Relaxed surfaces of PBi3Br2Te2 (R3m)

Miller indices refer to the conventional cell with roughly a = 4.2 Å, c = 49.6 Å. A slab's termination, or an adsorbate's site, needn't be the most stable one. Unless it was free, the lattice is the bulk crystal's, which may come from another functional.

A (0001) slab (3 Bi, 2 Br, 1 P and 2 Te atoms), relaxed in r2SCAN+rVV10 with the first 2 atoms held:
8
Lattice="4.2139 0 0 -2.107 3.6494 0 0 0 28.1762" pbc="T T F"
Bi 0 0 12.327
Br 2.107 1.216 14.271
Te 0 0 7.248
Bi 2.107 1.216 9.028
P 0 2.433 10.893
Te 0 2.433 17.34
Bi 0 0 19.119
Br 2.107 1.216 20.98

A (11-20) slab (18 Bi, 12 Br, 6 P and 12 Te atoms), relaxed in r2SCAN+rVV10 with the first 16 atoms held:
48
Lattice="7.2987 0 0 2.4329 16.7149 0 0 0 24.9948" pbc="T T F"
P 7.299 0.014 11.444
Bi 4.866 1.439 11.444
Br 2.433 3.383 11.444
Te 7.299 6.369 11.444
Bi 4.866 8.136 11.444
Br 2.433 10.058 11.444
Te 7.299 13.057 11.444
Bi 4.866 14.828 11.444
P 3.649 0.014 13.551
Bi 1.216 1.439 13.551
Br 6.082 3.383 13.551
Te 3.649 6.369 13.551
Bi 1.216 8.136 13.551
Br 6.082 10.058 13.551
Te 3.649 13.057 13.551
Bi 8.515 14.828 13.551
Te 7.428 13.31 6.987
Br 2.285 3.262 7.142
Te 7.354 6.493 7.102
Bi 4.978 8.096 7.2
Bi 5.065 1.436 7.318
Br 2.38 10.04 7.254
Bi 5.11 14.922 7.338
P 7.261 0.018 7.361
Br 5.888 10.015 8.897
Br 5.841 3.424 9.025
Bi 1.233 1.538 9.133
Bi 1.246 8.2 9.144
Bi 8.658 14.888 9.134
P 3.6 0.058 9.172
Te 3.644 6.44 9.24
Te 3.737 13.115 9.172
P 7.249 0.058 15.823
Te 7.293 6.44 15.755
Te 7.386 13.115 15.823
Bi 4.883 1.538 15.861
Bi 4.896 8.2 15.85
Bi 5.009 14.888 15.861
Br 2.192 3.424 15.97
Br 2.238 10.015 16.098
P 3.612 0.018 17.634
Bi 1.416 1.436 17.677
Br 6.029 10.04 17.74
Bi 8.759 14.922 17.657
Bi 1.328 8.096 17.794
Br 5.934 3.262 17.853
Te 3.704 6.493 17.893
Te 3.778 13.31 18.008

A (0 1 -1 11) slab (12 Bi, 8 Br, 4 P and 8 Te atoms), relaxed in r2SCAN+rVV10 with the first 16 atoms held:
32
Lattice="4.2139 0 0 2.107 21.4112 0 0 0 24.9388" pbc="T T F"
Te 2.107 2.692 10.079
Bi 4.214 4.831 10.234
Br 2.107 7.092 10.485
Te 4.214 10.193 11.409
Bi 2.107 12.336 11.567
Bi 2.107 16.453 11.746
P 4.214 14.58 11.805
Br 4.214 18.73 12.011
Te 4.214 0.411 12.928
Bi 2.107 2.551 13.083
Br 4.214 4.811 13.334
Te 2.107 7.912 14.258
Bi 4.214 10.055 14.416
Bi 4.214 14.172 14.595
P 2.107 12.299 14.654
Br 2.107 16.45 14.86
Br 4.214 9.49 6.911
Te 4.214 5.412 7.222
Bi 2.107 7.527 7.715
Te 2.107 12.62 8.517
Bi 4.214 14.69 9.024
P 2.107 16.92 9.07
Br 2.107 20.935 9.128
Bi 4.214 18.75 9.239
Te 4.214 19.388 15.753
Bi 2.107 21.387 15.875
Br 2.107 2.508 15.981
Te 4.214 5.534 17.193
Bi 2.107 7.519 17.209
P 4.214 10.034 17.214
Bi 2.107 11.733 17.342
Br 4.214 14.329 17.394

A (01-15) slab (12 Bi, 8 Br, 4 P and 8 Te atoms), relaxed in r2SCAN+rVV10 with the first 12 atoms held:
32
Lattice="4.2139 0 0 2.107 17.7871 0 0 0 28.0557" pbc="T T F"
P 4.214 11.561 11.794
Bi 2.107 9.358 12.287
Te 4.214 7.278 12.824
Br 2.107 4.044 12.942
Bi 4.214 1.822 13.428
Te 4.214 17.533 13.967
Br 2.107 14.31 14.089
Bi 4.214 12.068 14.567
P 2.107 10.313 15.223
Bi 4.214 8.111 15.716
Te 2.107 6.03 16.254
Br 4.214 2.796 16.371
Br 2.107 16.782 7.266
Bi 4.214 14.79 8.045
P 2.107 12.985 8.512
Bi 4.214 10.849 9.103
Br 4.214 5.37 9.208
Te 2.107 8.724 9.299
Bi 2.107 3.492 10.216
Te 4.214 1.333 10.433
Br 4.214 15.789 10.599
Bi 2.107 13.337 11.19
Bi 2.107 0.57 17.047
Br 4.214 13.108 17.179
Te 2.107 16.246 17.361
Bi 2.107 10.637 17.975
P 4.214 8.988 18.384
Bi 2.107 6.587 19.182
Br 2.107 1.212 19.83
Te 4.214 4.705 19.818
Bi 2.107 16.459 20.329
Te 4.214 14.505 20.745
